Relaxed structures from a DFT study of SiH2(NHtBu)2 adsorbed on bare Ru(0001)

They can include metastable forms and reference structures, such as a clean host or a free molecule. Learned potentials proposed many of the starting structures, and made any amorphous part.

A slab (C8H22N2Ru100Si), relaxed in r2SCAN+rVV10 with the first 50 atoms held:
133
Lattice="13.485 0 0 -6.7425 11.6784 0 0 0 30" pbc="T T F"
Ru 0 1.557 5
Ru 2.697 1.557 5
Ru 5.394 1.557 5
Ru 8.091 1.557 5
Ru 10.788 1.557 5
Ru -1.349 3.893 5
Ru 1.349 3.893 5
Ru 4.045 3.893 5
Ru 6.742 3.893 5
Ru 9.44 3.893 5
Ru -2.697 6.229 5
Ru 0 6.229 5
Ru 2.697 6.229 5
Ru 5.394 6.229 5
Ru 8.091 6.229 5
Ru -4.045 8.564 5
Ru -1.349 8.564 5
Ru 1.349 8.564 5
Ru 4.045 8.564 5
Ru 6.742 8.564 5
Ru -5.394 10.9 5
Ru -2.697 10.9 5
Ru 0 10.9 5
Ru 2.697 10.9 5
Ru 5.394 10.9 5
Ru 1.349 0.779 7.126
Ru 4.045 0.779 7.126
Ru 6.742 0.779 7.126
Ru 9.44 0.779 7.126
Ru 12.136 0.779 7.126
Ru 0 3.114 7.126
Ru 2.697 3.114 7.126
Ru 5.394 3.114 7.126
Ru 8.091 3.114 7.126
Ru 10.788 3.114 7.126
Ru -1.349 5.45 7.126
Ru 1.349 5.45 7.126
Ru 4.045 5.45 7.126
Ru 6.742 5.45 7.126
Ru 9.44 5.45 7.126
Ru -2.697 7.786 7.126
Ru 0 7.786 7.126
Ru 2.697 7.786 7.126
Ru 5.394 7.786 7.126
Ru 8.091 7.786 7.126
Ru -4.045 10.121 7.126
Ru -1.349 10.121 7.126
Ru 1.349 10.121 7.126
Ru 4.045 10.121 7.126
Ru 6.742 10.121 7.126
Ru 8.092 1.558 9.249
Ru -2.699 6.229 9.249
Ru 4.043 8.562 9.247
Ru -5.394 10.902 9.25
Ru -0.001 1.555 9.25
Ru 2.694 1.559 9.255
Ru 5.395 1.561 9.258
Ru 10.786 1.556 9.256
Ru -1.35 3.895 9.255
Ru 1.35 3.896 9.252
Ru 4.045 3.889 9.256
Ru 6.74 3.896 9.251
Ru 9.439 3.894 9.252
Ru -0.003 6.226 9.259
Ru 2.693 6.233 9.251
Ru 5.398 6.229 9.254
Ru 8.089 6.227 9.256
Ru -4.046 8.563 9.255
Ru -1.349 8.564 9.259
Ru 1.35 8.565 9.263
Ru 6.741 8.564 9.254
Ru -2.695 10.898 9.256
Ru -0.002 10.9 9.257
Ru 2.695 10.904 9.258
Ru 5.393 10.9 9.255
Ru 1.348 0.779 11.306
Ru 4.047 0.777 11.305
Ru 6.731 0.798 11.302
Ru 9.448 0.797 11.302
Ru 12.137 0.779 11.306
Ru 0 3.114 11.306
Ru 2.689 3.099 11.302
Ru 5.402 3.097 11.301
Ru 8.091 3.113 11.308
Ru 10.787 3.115 11.306
Ru -1.359 5.434 11.302
Ru 1.334 5.423 11.291
Ru 4.041 5.447 11.332
Ru 6.76 5.448 11.308
Ru 9.441 5.448 11.308
Ru -2.713 7.785 11.305
Ru -0.01 7.773 11.329
Ru 2.722 7.793 11.287
Ru 5.403 7.809 11.298
Ru 8.096 7.789 11.305
Ru -4.046 10.121 11.305
Ru -1.382 10.139 11.3
Ru 1.355 10.139 11.333
Ru 4.071 10.124 11.3
Ru 6.741 10.117 11.307
H 3.982 5.949 13.298
H -0.243 7.965 13.419
H 0.726 10.313 13.393
H 1.438 7.326 13.739
H 2.394 9.678 13.736
H 6.403 6.342 13.968
H 4.106 4.367 14.188
C 0.52 7.704 14.198
C 1.456 10.025 14.186
C 3.827 5.418 14.272
H 4.856 8.056 14.419
H 2.762 5.498 14.497
H 1.667 10.937 14.746
H 0.072 6.897 14.784
H -1.198 9.729 14.848
H 6.414 4.887 14.975
C 6.166 5.951 14.968
C 0.815 8.944 15.053
N 4.41 7.619 15.218
C 4.69 6.183 15.288
C -0.491 9.473 15.643
H 6.801 6.473 15.686
H 3.927 9.999 15.775
N 1.739 8.592 16.131
Si 3.462 8.659 16.201
H -0.303 10.363 16.245
H -0.961 8.717 16.277
H 4.559 4.576 16.721
C 4.37 5.65 16.682
H 3.319 5.814 16.936
H 1.268 8.152 16.91
H 4.988 6.142 17.434
H 3.71 8.4 17.639

A slab (C8H22N2Ru100Si), relaxed in r2SCAN+rVV10 with the first 50 atoms held:
133
Lattice="13.485 0 0 -6.7425 11.6784 0 0 0 30" pbc="T T F"
Ru 0 1.557 5
Ru 2.697 1.557 5
Ru 5.394 1.557 5
Ru 8.091 1.557 5
Ru 10.788 1.557 5
Ru -1.349 3.893 5
Ru 1.349 3.893 5
Ru 4.045 3.893 5
Ru 6.742 3.893 5
Ru 9.44 3.893 5
Ru -2.697 6.229 5
Ru 0 6.229 5
Ru 2.697 6.229 5
Ru 5.394 6.229 5
Ru 8.091 6.229 5
Ru -4.045 8.564 5
Ru -1.349 8.564 5
Ru 1.349 8.564 5
Ru 4.045 8.564 5
Ru 6.742 8.564 5
Ru -5.394 10.9 5
Ru -2.697 10.9 5
Ru 0 10.9 5
Ru 2.697 10.9 5
Ru 5.394 10.9 5
Ru 1.349 0.779 7.126
Ru 4.045 0.779 7.126
Ru 6.742 0.779 7.126
Ru 9.44 0.779 7.126
Ru 12.136 0.779 7.126
Ru 0 3.114 7.126
Ru 2.697 3.114 7.126
Ru 5.394 3.114 7.126
Ru 8.091 3.114 7.126
Ru 10.788 3.114 7.126
Ru -1.349 5.45 7.126
Ru 1.349 5.45 7.126
Ru 4.045 5.45 7.126
Ru 6.742 5.45 7.126
Ru 9.44 5.45 7.126
Ru -2.697 7.786 7.126
Ru 0 7.786 7.126
Ru 2.697 7.786 7.126
Ru 5.394 7.786 7.126
Ru 8.091 7.786 7.126
Ru -4.045 10.121 7.126
Ru -1.349 10.121 7.126
Ru 1.349 10.121 7.126
Ru 4.045 10.121 7.126
Ru 6.742 10.121 7.126
Ru -0.003 1.557 9.25
Ru 6.741 3.892 9.247
Ru 2.695 6.23 9.247
Ru 8.089 6.232 9.247
Ru -2.695 10.9 9.248
Ru 2.696 1.558 9.254
Ru 5.391 1.561 9.254
Ru 8.094 1.559 9.253
Ru 10.788 1.554 9.254
Ru -1.348 3.896 9.255
Ru 1.348 3.895 9.254
Ru 4.047 3.893 9.256
Ru 9.436 3.893 9.258
Ru -2.696 6.228 9.255
Ru -0.001 6.229 9.255
Ru 5.393 6.229 9.252
Ru -4.049 8.563 9.26
Ru -1.35 8.57 9.268
Ru 1.351 8.567 9.262
Ru 4.044 8.562 9.256
Ru 6.743 8.564 9.256
Ru -5.395 10.9 9.255
Ru -0.005 10.896 9.258
Ru 2.692 10.901 9.252
Ru 5.395 10.901 9.25
Ru 1.354 0.779 11.307
Ru 4.024 0.78 11.3
Ru 6.743 0.779 11.333
Ru 9.46 0.778 11.299
Ru 12.137 0.777 11.306
Ru 0.001 3.113 11.307
Ru 2.697 3.115 11.306
Ru 5.379 3.131 11.299
Ru 8.104 3.132 11.296
Ru 10.788 3.115 11.305
Ru -1.346 5.403 11.295
Ru 1.36 5.431 11.301
Ru 6.745 5.449 11.309
Ru 9.427 5.428 11.298
Ru 4.044 5.452 11.307
Ru -2.715 7.784 11.333
Ru 0.018 7.784 11.334
Ru 2.719 7.787 11.302
Ru 5.394 7.783 11.306
Ru 8.068 7.786 11.302
Ru -4.061 10.142 11.301
Ru -1.366 10.15 11.299
Ru 1.378 10.125 11.296
Ru 4.044 10.122 11.307
Ru 6.742 10.121 11.306
H -2.606 7.045 13.288
H -0.032 7.233 13.31
H 6.994 0.503 13.395
H -2.731 8.819 13.723
H -0.215 9.009 13.766
H 5.934 1.887 13.905
C -2.645 7.798 14.116
C -0.144 7.985 14.14
C 6.768 1.245 14.2
H 7.656 1.864 14.337
H 4.555 0.113 14.621
H -1.198 5.496 14.578
H -3.555 7.57 14.673
H 0.776 7.893 14.723
C -1.387 7.623 14.965
H 1.111 10.556 15.002
N -1.498 11.291 15.171
C -1.285 6.174 15.433
C 6.425 0.444 15.455
H -3.598 10.063 15.805
C 0.863 11.229 15.826
H -2.168 5.895 16.011
H 8.483 0.158 16.051
H -0.4 6.034 16.06
N -1.488 8.51 16.122
Si -2.172 10.085 16.207
H 5.293 2.079 16.327
C 6.142 1.443 16.588
H 0.639 10.625 16.709
H 7.008 2.082 16.773
H -0.897 8.221 16.888
H 5.903 0.913 17.511
H -2.01 10.41 17.649

A slab (C8H22N2Ru100Si), relaxed in r2SCAN+rVV10 with the first 50 atoms held:
133
Lattice="13.485 0 0 -6.7425 11.6784 0 0 0 30" pbc="T T F"
Ru 0 1.557 5
Ru 2.697 1.557 5
Ru 5.394 1.557 5
Ru 8.091 1.557 5
Ru 10.788 1.557 5
Ru -1.349 3.893 5
Ru 1.349 3.893 5
Ru 4.045 3.893 5
Ru 6.742 3.893 5
Ru 9.44 3.893 5
Ru -2.697 6.229 5
Ru 0 6.229 5
Ru 2.697 6.229 5
Ru 5.394 6.229 5
Ru 8.091 6.229 5
Ru -4.045 8.564 5
Ru -1.349 8.564 5
Ru 1.349 8.564 5
Ru 4.045 8.564 5
Ru 6.742 8.564 5
Ru -5.394 10.9 5
Ru -2.697 10.9 5
Ru 0 10.9 5
Ru 2.697 10.9 5
Ru 5.394 10.9 5
Ru 1.349 0.779 7.126
Ru 4.045 0.779 7.126
Ru 6.742 0.779 7.126
Ru 9.44 0.779 7.126
Ru 12.136 0.779 7.126
Ru 0 3.114 7.126
Ru 2.697 3.114 7.126
Ru 5.394 3.114 7.126
Ru 8.091 3.114 7.126
Ru 10.788 3.114 7.126
Ru -1.349 5.45 7.126
Ru 1.349 5.45 7.126
Ru 4.045 5.45 7.126
Ru 6.742 5.45 7.126
Ru 9.44 5.45 7.126
Ru -2.697 7.786 7.126
Ru 0 7.786 7.126
Ru 2.697 7.786 7.126
Ru 5.394 7.786 7.126
Ru 8.091 7.786 7.126
Ru -4.045 10.121 7.126
Ru -1.349 10.121 7.126
Ru 1.349 10.121 7.126
Ru 4.045 10.121 7.126
Ru 6.742 10.121 7.126
Ru 1.346 3.893 9.25
Ru -1.35 8.563 9.248
Ru 5.395 10.899 9.249
Ru -0.002 1.56 9.258
Ru 2.696 1.559 9.266
Ru 5.39 1.555 9.255
Ru 8.092 1.559 9.251
Ru 10.787 1.555 9.257
Ru -1.347 3.891 9.256
Ru 4.045 3.893 9.253
Ru 6.744 3.891 9.251
Ru 9.438 3.894 9.251
Ru -2.698 6.231 9.255
Ru 0.001 6.229 9.255
Ru 2.695 6.23 9.251
Ru 5.391 6.226 9.256
Ru 8.089 6.231 9.255
Ru -4.044 8.562 9.26
Ru 1.349 8.565 9.253
Ru 4.041 8.564 9.252
Ru 6.742 8.568 9.252
Ru -5.395 10.899 9.259
Ru -2.698 10.903 9.257
Ru 0 10.898 9.255
Ru 2.694 10.901 9.252
Ru 1.336 0.783 11.335
Ru 4.087 0.789 11.298
Ru 6.74 0.778 11.308
Ru 9.44 0.776 11.306
Ru 12.112 0.784 11.299
Ru -0.019 3.131 11.302
Ru 2.709 3.124 11.313
Ru 5.412 3.108 11.299
Ru 8.092 3.113 11.306
Ru 10.79 3.115 11.305
Ru -1.348 5.45 11.305
Ru 9.44 5.449 11.306
Ru 1.335 5.462 11.303
Ru 4.057 5.461 11.3
Ru 6.744 5.451 11.304
Ru -2.685 7.771 11.303
Ru -0.001 7.787 11.307
Ru 2.697 7.787 11.307
Ru 5.394 7.789 11.306
Ru 8.082 7.768 11.301
Ru -4.034 10.101 11.328
Ru -1.33 10.123 11.302
Ru 1.349 10.12 11.307
Ru 4.048 10.12 11.306
Ru 6.715 10.099 11.293
H 1.799 0.922 13.287
H -3.626 10.396 13.409
H 2.834 3.102 13.744
H 3.405 4.795 13.726
H 0.298 -0.001 13.824
H -5.107 9.542 14.005
C 1.176 0.563 14.152
C 3.319 3.893 14.343
C -4.233 10.124 14.307
H 1.106 5.513 14.512
H 4.026 0.436 14.649
H 4.333 3.56 14.581
H 0.601 3.819 14.584
H 0.853 1.473 14.661
H -3.577 9.499 14.915
C -4.631 11.403 15.036
C 1.08 4.623 15.149
N 3.32 0.474 15.374
C 2.49 4.22 15.581
H 3.204 6.277 15.688
H 0.456 4.849 16.018
H 7.206 10.446 16.059
C 3.157 5.386 16.32
C -5.393 11.031 16.31
H 4.931 2.071 16.434
N 2.422 3.038 16.452
Si 3.498 1.701 16.566
H 4.171 5.116 16.62
H 1.022 0.247 16.845
H -4.757 10.445 16.975
H 2.587 5.636 17.218
H 1.866 3.218 17.278
H 3.206 1.168 17.919

A slab (C8H22N2Ru100Si), relaxed in r2SCAN+rVV10 with the first 50 atoms held:
133
Lattice="13.485 0 0 -6.7425 11.6784 0 0 0 30" pbc="T T F"
Ru 0 1.557 5
Ru 2.697 1.557 5
Ru 5.394 1.557 5
Ru 8.091 1.557 5
Ru 10.788 1.557 5
Ru -1.349 3.893 5
Ru 1.349 3.893 5
Ru 4.045 3.893 5
Ru 6.742 3.893 5
Ru 9.44 3.893 5
Ru -2.697 6.229 5
Ru 0 6.229 5
Ru 2.697 6.229 5
Ru 5.394 6.229 5
Ru 8.091 6.229 5
Ru -4.045 8.564 5
Ru -1.349 8.564 5
Ru 1.349 8.564 5
Ru 4.045 8.564 5
Ru 6.742 8.564 5
Ru -5.394 10.9 5
Ru -2.697 10.9 5
Ru 0 10.9 5
Ru 2.697 10.9 5
Ru 5.394 10.9 5
Ru 1.349 0.779 7.126
Ru 4.045 0.779 7.126
Ru 6.742 0.779 7.126
Ru 9.44 0.779 7.126
Ru 12.136 0.779 7.126
Ru 0 3.114 7.126
Ru 2.697 3.114 7.126
Ru 5.394 3.114 7.126
Ru 8.091 3.114 7.126
Ru 10.788 3.114 7.126
Ru -1.349 5.45 7.126
Ru 1.349 5.45 7.126
Ru 4.045 5.45 7.126
Ru 6.742 5.45 7.126
Ru 9.44 5.45 7.126
Ru -2.697 7.786 7.126
Ru 0 7.786 7.126
Ru 2.697 7.786 7.126
Ru 5.394 7.786 7.126
Ru 8.091 7.786 7.126
Ru -4.045 10.121 7.126
Ru -1.349 10.121 7.126
Ru 1.349 10.121 7.126
Ru 4.045 10.121 7.126
Ru 6.742 10.121 7.126
Ru 0.006 1.56 9.231
Ru 8.083 1.561 9.24
Ru 10.787 1.565 9.239
Ru -2.697 6.234 9.247
Ru 2.699 6.229 9.25
Ru -4.044 8.563 9.25
Ru -5.397 10.9 9.246
Ru 0 10.901 9.243
Ru 2.704 10.892 9.246
Ru 5.386 10.892 9.241
Ru 2.698 1.555 9.26
Ru 5.391 1.555 9.259
Ru -1.357 3.884 9.26
Ru 1.348 3.896 9.258
Ru 4.045 3.893 9.252
Ru 6.737 3.897 9.257
Ru 9.44 3.883 9.262
Ru 0 6.229 9.259
Ru 5.394 6.228 9.256
Ru 8.089 6.231 9.259
Ru -1.353 8.561 9.254
Ru 1.344 8.561 9.258
Ru 4.043 8.564 9.258
Ru 6.747 8.562 9.259
Ru -2.698 10.898 9.252
Ru 1.376 0.782 11.3
Ru 4.046 0.777 11.306
Ru 6.71 0.778 11.298
Ru 0.045 3.142 11.294
Ru 2.696 3.112 11.307
Ru 5.387 3.113 11.306
Ru 8.039 3.128 11.3
Ru 1.348 5.449 11.306
Ru -1.32 5.463 11.295
Ru 4.048 5.45 11.305
Ru 6.73 5.46 11.302
Ru 9.435 5.468 11.308
Ru -2.693 7.797 11.303
Ru -0.004 7.782 11.307
Ru 2.698 7.788 11.306
Ru 5.395 7.781 11.304
Ru 8.089 7.789 11.306
Ru -4.047 10.12 11.306
Ru -1.345 10.119 11.303
Ru 1.335 10.09 11.299
Ru 4.041 10.082 11.307
Ru 6.761 10.097 11.299
Ru 9.373 0.744 11.384
Ru 12.209 0.758 11.375
Ru 10.781 3.144 11.376
H 8.961 0.855 12.988
H 12.622 0.953 12.972
Si 10.789 1.054 13.24
H 9.434 5.304 13.453
N 10.847 2.826 13.616
H 8.102 3.235 13.592
H -1.674 3.115 13.78
H 6.016 10.06 13.955
H -2.412 5.407 14.167
C 10.053 5.052 14.338
N 10.682 0.058 14.64
C 8.556 3.082 14.586
C 9.999 3.557 14.622
H 3.146 11.107 14.571
H 4.697 9.146 14.692
H -0.075 0.641 14.813
H 8.46 2.028 14.848
C 5.509 9.848 14.903
H 9.616 5.62 15.163
H 7.962 3.672 15.286
C 4.972 11.142 15.521
H 6.226 9.358 15.568
C 12.874 0.432 15.742
C 10.578 3.296 16.016
H -1.869 3.634 16.076
H 12.536 1.373 16.175
H 10.534 2.232 16.246
H -6.637 11.661 16.431
H 3.464 10.143 16.72
H 10.002 3.841 16.767
C 4.303 10.829 16.861
H 10.666 0.063 17.325
H 5.012 10.358 17.544

A slab (C8H22N2Ru100Si), relaxed in r2SCAN+rVV10 with the first 50 atoms held:
133
Lattice="13.485 0 0 -6.7425 11.6784 0 0 0 30" pbc="T T F"
Ru 0 1.557 5
Ru 2.697 1.557 5
Ru 5.394 1.557 5
Ru 8.091 1.557 5
Ru 10.788 1.557 5
Ru -1.349 3.893 5
Ru 1.349 3.893 5
Ru 4.045 3.893 5
Ru 6.742 3.893 5
Ru 9.44 3.893 5
Ru -2.697 6.229 5
Ru 0 6.229 5
Ru 2.697 6.229 5
Ru 5.394 6.229 5
Ru 8.091 6.229 5
Ru -4.045 8.564 5
Ru -1.349 8.564 5
Ru 1.349 8.564 5
Ru 4.045 8.564 5
Ru 6.742 8.564 5
Ru -5.394 10.9 5
Ru -2.697 10.9 5
Ru 0 10.9 5
Ru 2.697 10.9 5
Ru 5.394 10.9 5
Ru 1.349 0.779 7.126
Ru 4.045 0.779 7.126
Ru 6.742 0.779 7.126
Ru 9.44 0.779 7.126
Ru 12.136 0.779 7.126
Ru 0 3.114 7.126
Ru 2.697 3.114 7.126
Ru 5.394 3.114 7.126
Ru 8.091 3.114 7.126
Ru 10.788 3.114 7.126
Ru -1.349 5.45 7.126
Ru 1.349 5.45 7.126
Ru 4.045 5.45 7.126
Ru 6.742 5.45 7.126
Ru 9.44 5.45 7.126
Ru -2.697 7.786 7.126
Ru 0 7.786 7.126
Ru 2.697 7.786 7.126
Ru 5.394 7.786 7.126
Ru 8.091 7.786 7.126
Ru -4.045 10.121 7.126
Ru -1.349 10.121 7.126
Ru 1.349 10.121 7.126
Ru 4.045 10.121 7.126
Ru 6.742 10.121 7.126
Ru -0.006 1.563 9.245
Ru 2.702 1.566 9.248
Ru -1.354 3.898 9.23
Ru 1.354 3.89 9.237
Ru 6.741 3.893 9.249
Ru -2.704 6.234 9.246
Ru -0.001 6.227 9.249
Ru 2.701 6.236 9.25
Ru 1.349 8.567 9.248
Ru -5.394 10.892 9.245
Ru -2.699 10.901 9.244
Ru 2.693 10.898 9.246
Ru 5.398 1.554 9.258
Ru 8.09 1.556 9.259
Ru 10.795 1.556 9.261
Ru 4.048 3.892 9.256
Ru 9.433 3.894 9.253
Ru 5.395 6.228 9.257
Ru 8.091 6.227 9.252
Ru -4.041 8.563 9.259
Ru -1.348 8.564 9.251
Ru 4.044 8.559 9.26
Ru 6.74 8.56 9.257
Ru 0.003 10.898 9.253
Ru 5.402 10.906 9.261
Ru 4.078 0.776 11.301
Ru 6.749 0.776 11.309
Ru 9.409 0.793 11.293
Ru 2.741 3.123 11.305
Ru 5.393 3.111 11.307
Ru 8.098 3.111 11.305
Ru 10.751 3.129 11.295
Ru 4.044 5.446 11.303
Ru 6.744 5.449 11.306
Ru 9.445 5.444 11.304
Ru -1.369 5.469 11.314
Ru 1.369 5.472 11.314
Ru -2.692 7.781 11.304
Ru 0.005 7.793 11.305
Ru 2.687 7.777 11.302
Ru 5.397 7.762 11.3
Ru 8.096 7.777 11.305
Ru -4.022 10.093 11.3
Ru -1.348 10.121 11.303
Ru 1.336 10.118 11.3
Ru 4.034 10.105 11.312
Ru 6.762 10.068 11.299
Ru 1.408 0.739 11.379
Ru 12.113 0.765 11.371
Ru -0.013 3.144 11.373
H -0.022 4.65 12.377
H 1.485 0.417 13.022
Si 0.367 1.794 13.254
H 4.279 10.029 13.382
N 12.306 0.91 13.611
H 6.723 10.076 13.592
H 11.558 1.583 13.775
H 3.257 11.362 14.045
H 1.684 4.851 14.054
C 4.1 10.701 14.252
H -0.72 4.144 14.531
H 2.189 1.956 14.65
C 6.559 10.519 14.59
C 5.372 11.467 14.596
N 1.211 2.224 14.699
H -6.004 11.011 14.899
H 3.008 4.214 15.032
C 1.966 4.543 15.064
H 3.822 10.021 15.061
H 6.362 9.683 15.265
C -0.398 3.887 15.544
C 1.054 3.417 15.562
H 1.901 5.417 15.717
H -1.068 3.126 15.945
C 11.96 0.397 15.992
H 11.099 1.069 16.031
H -0.502 4.783 16.158
H 12.859 0.952 16.258
H 5.062 11.286 16.73
H 2.496 2.675 17.003
C 1.463 3.032 16.985
H 0.823 2.239 17.375
H 1.391 3.894 17.652

A slab (C8H22N2Ru100Si), relaxed in r2SCAN+rVV10 with the first 50 atoms held:
133
Lattice="13.485 0 0 -6.7425 11.6784 0 0 0 30" pbc="T T F"
Ru 0 1.557 5
Ru 2.697 1.557 5
Ru 5.394 1.557 5
Ru 8.091 1.557 5
Ru 10.788 1.557 5
Ru -1.349 3.893 5
Ru 1.349 3.893 5
Ru 4.045 3.893 5
Ru 6.742 3.893 5
Ru 9.44 3.893 5
Ru -2.697 6.229 5
Ru 0 6.229 5
Ru 2.697 6.229 5
Ru 5.394 6.229 5
Ru 8.091 6.229 5
Ru -4.045 8.564 5
Ru -1.349 8.564 5
Ru 1.349 8.564 5
Ru 4.045 8.564 5
Ru 6.742 8.564 5
Ru -5.394 10.9 5
Ru -2.697 10.9 5
Ru 0 10.9 5
Ru 2.697 10.9 5
Ru 5.394 10.9 5
Ru 1.349 0.779 7.126
Ru 4.045 0.779 7.126
Ru 6.742 0.779 7.126
Ru 9.44 0.779 7.126
Ru 12.136 0.779 7.126
Ru 0 3.114 7.126
Ru 2.697 3.114 7.126
Ru 5.394 3.114 7.126
Ru 8.091 3.114 7.126
Ru 10.788 3.114 7.126
Ru -1.349 5.45 7.126
Ru 1.349 5.45 7.126
Ru 4.045 5.45 7.126
Ru 6.742 5.45 7.126
Ru 9.44 5.45 7.126
Ru -2.697 7.786 7.126
Ru 0 7.786 7.126
Ru 2.697 7.786 7.126
Ru 5.394 7.786 7.126
Ru 8.091 7.786 7.126
Ru -4.045 10.121 7.126
Ru -1.349 10.121 7.126
Ru 1.349 10.121 7.126
Ru 4.045 10.121 7.126
Ru 6.742 10.121 7.126
Ru 0 1.561 9.25
Ru 5.394 1.562 9.249
Ru 8.09 1.552 9.24
Ru 4.04 3.892 9.247
Ru 9.439 3.884 9.224
Ru -2.703 6.229 9.249
Ru 2.694 6.229 9.249
Ru 5.396 6.235 9.25
Ru 8.088 6.222 9.249
Ru 6.733 8.571 9.233
Ru -5.395 10.899 9.248
Ru -0.001 10.903 9.249
Ru 2.695 1.565 9.25
Ru 10.792 1.555 9.253
Ru -1.352 3.895 9.257
Ru 1.35 3.895 9.252
Ru 6.746 3.897 9.26
Ru 0 6.228 9.261
Ru -4.039 8.559 9.252
Ru -1.346 8.569 9.253
Ru 1.356 8.567 9.256
Ru 4.044 8.562 9.259
Ru -2.696 10.9 9.257
Ru 2.696 10.9 9.253
Ru 5.395 10.907 9.259
Ru 1.354 0.779 11.304
Ru 4.049 0.782 11.304
Ru 6.739 0.789 11.302
Ru 9.444 0.781 11.301
Ru 12.137 0.791 11.306
Ru 0 3.115 11.305
Ru 2.697 3.119 11.306
Ru 5.383 3.11 11.3
Ru 8.089 3.065 11.313
Ru 10.804 3.104 11.301
Ru -1.333 5.407 11.307
Ru 1.359 5.437 11.302
Ru 6.682 5.441 11.332
Ru 4.035 5.45 11.3
Ru 0.029 7.798 11.311
Ru 2.72 7.781 11.303
Ru 5.371 7.794 11.298
Ru 1.366 10.14 11.295
Ru 4.044 10.124 11.306
Ru 6.722 10.145 11.3
Ru -4.042 10.175 11.288
Ru -1.347 10.165 11.291
Ru 9.445 5.443 11.397
Ru -2.653 7.799 11.364
Ru 8.078 7.852 11.391
H 8.173 4.616 12.337
H 8.054 8.309 12.989
Si 9.184 6.821 13.279
H 0.044 7.559 13.324
N -2.827 7.834 13.6
H 6.349 5.278 13.655
H -1.225 5.559 13.663
H -3.054 8.818 13.746
H -0.556 9.187 13.877
C -0.428 8.138 14.155
H 8.392 3.806 14.291
C -1.536 5.967 14.638
C -1.736 7.474 14.572
C 6.263 5.6 14.704
H 5.884 6.624 14.706
N 8.588 6.465 14.851
H -2.441 5.446 14.951
H 0.317 8.079 14.952
H 5.522 4.941 15.164
C 8.17 4.084 15.323
H -0.73 5.737 15.339
C 7.613 5.505 15.413
H 8.701 7.257 15.47
H 7.445 3.367 15.714
H 9.092 3.999 15.902
H -2.318 9.09 15.91
C -2.121 8.015 15.954
H -3.001 7.505 16.344
H -1.304 7.853 16.659
C 7.426 5.876 16.884
H 7.004 6.88 16.981
H 6.746 5.175 17.369
H 8.382 5.843 17.412

A slab (C8H22N2Ru100Si), relaxed in r2SCAN+rVV10 with the first 50 atoms held:
133
Lattice="13.485 0 0 -6.7425 11.6784 0 0 0 30" pbc="T T F"
Ru 0 1.557 5
Ru 2.697 1.557 5
Ru 5.394 1.557 5
Ru 8.091 1.557 5
Ru 10.788 1.557 5
Ru -1.349 3.893 5
Ru 1.349 3.893 5
Ru 4.045 3.893 5
Ru 6.742 3.893 5
Ru 9.44 3.893 5
Ru -2.697 6.229 5
Ru 0 6.229 5
Ru 2.697 6.229 5
Ru 5.394 6.229 5
Ru 8.091 6.229 5
Ru -4.045 8.564 5
Ru -1.349 8.564 5
Ru 1.349 8.564 5
Ru 4.045 8.564 5
Ru 6.742 8.564 5
Ru -5.394 10.9 5
Ru -2.697 10.9 5
Ru 0 10.9 5
Ru 2.697 10.9 5
Ru 5.394 10.9 5
Ru 1.349 0.779 7.126
Ru 4.045 0.779 7.126
Ru 6.742 0.779 7.126
Ru 9.44 0.779 7.126
Ru 12.136 0.779 7.126
Ru 0 3.114 7.126
Ru 2.697 3.114 7.126
Ru 5.394 3.114 7.126
Ru 8.091 3.114 7.126
Ru 10.788 3.114 7.126
Ru -1.349 5.45 7.126
Ru 1.349 5.45 7.126
Ru 4.045 5.45 7.126
Ru 6.742 5.45 7.126
Ru 9.44 5.45 7.126
Ru -2.697 7.786 7.126
Ru 0 7.786 7.126
Ru 2.697 7.786 7.126
Ru 5.394 7.786 7.126
Ru 8.091 7.786 7.126
Ru -4.045 10.121 7.126
Ru -1.349 10.121 7.126
Ru 1.349 10.121 7.126
Ru 4.045 10.121 7.126
Ru 6.742 10.121 7.126
Ru -1.347 3.899 9.246
Ru -2.696 6.226 9.246
Ru 8.095 6.225 9.247
Ru 1.353 8.564 9.247
Ru 6.737 8.562 9.246
Ru -5.392 10.899 9.232
Ru -2.69 10.902 9.247
Ru 2.695 10.904 9.25
Ru 5.402 10.9 9.247
Ru 10.784 1.547 9.258
Ru -0.003 1.552 9.26
Ru 2.699 1.559 9.253
Ru 5.39 1.556 9.251
Ru 8.086 1.56 9.255
Ru 1.347 3.893 9.258
Ru 4.046 3.895 9.251
Ru 6.743 3.893 9.257
Ru 9.437 3.898 9.258
Ru -0.005 6.226 9.252
Ru 2.694 6.229 9.254
Ru 5.392 6.22 9.253
Ru -4.048 8.565 9.251
Ru -1.349 8.565 9.25
Ru 4.049 8.56 9.253
Ru -0.005 10.896 9.259
Ru 1.379 0.802 11.297
Ru 4.037 0.778 11.304
Ru 6.736 0.777 11.305
Ru 9.38 0.786 11.298
Ru 0.034 3.134 11.291
Ru 2.693 3.109 11.305
Ru 5.397 3.112 11.304
Ru 8.071 3.123 11.299
Ru 10.783 3.134 11.312
Ru 1.347 5.448 11.307
Ru 4.037 5.432 11.296
Ru 6.752 5.439 11.298
Ru -1.342 5.466 11.299
Ru 9.432 5.464 11.302
Ru 5.386 7.742 11.317
Ru -2.689 7.778 11.305
Ru 0.001 7.783 11.302
Ru 2.669 7.763 11.295
Ru 8.117 7.76 11.314
Ru -4.02 10.126 11.316
Ru -1.352 10.116 11.305
Ru 1.316 10.12 11.301
Ru 12.127 0.819 11.365
Ru 3.987 10.101 11.402
Ru 6.787 10.118 11.381
H -5.404 9.366 12.404
H 3.656 10.152 13.034
H 10.458 2.946 13.317
Si 5.434 10.558 13.25
H 5.693 7.483 13.395
N 12.156 0.656 13.609
H 9.393 0.798 13.685
H -0.374 0.989 13.743
H -1.346 3.296 13.923
H 4.041 7.806 14.059
C 11.172 2.855 14.172
C 5.063 7.52 14.312
C 11.285 1.393 14.589
H 7.718 8.175 14.566
C 9.901 0.771 14.662
H 5.06 6.497 14.691
N 5.593 9.859 14.814
H 10.707 3.457 14.956
H 3.195 11.411 14.996
C 5.701 8.477 15.305
H 9.278 1.342 15.353
C 7.173 8.106 15.51
H 6.021 10.495 15.474
H -0.504 1.707 15.922
H 7.268 7.087 15.891
C 11.951 1.344 15.971
H 7.643 8.784 16.226
H 11.944 0.333 16.378
H 3.891 8.633 16.488
C 4.945 8.39 16.634
H 11.405 1.98 16.669
H 5.019 7.387 17.058
H 5.364 9.095 17.358
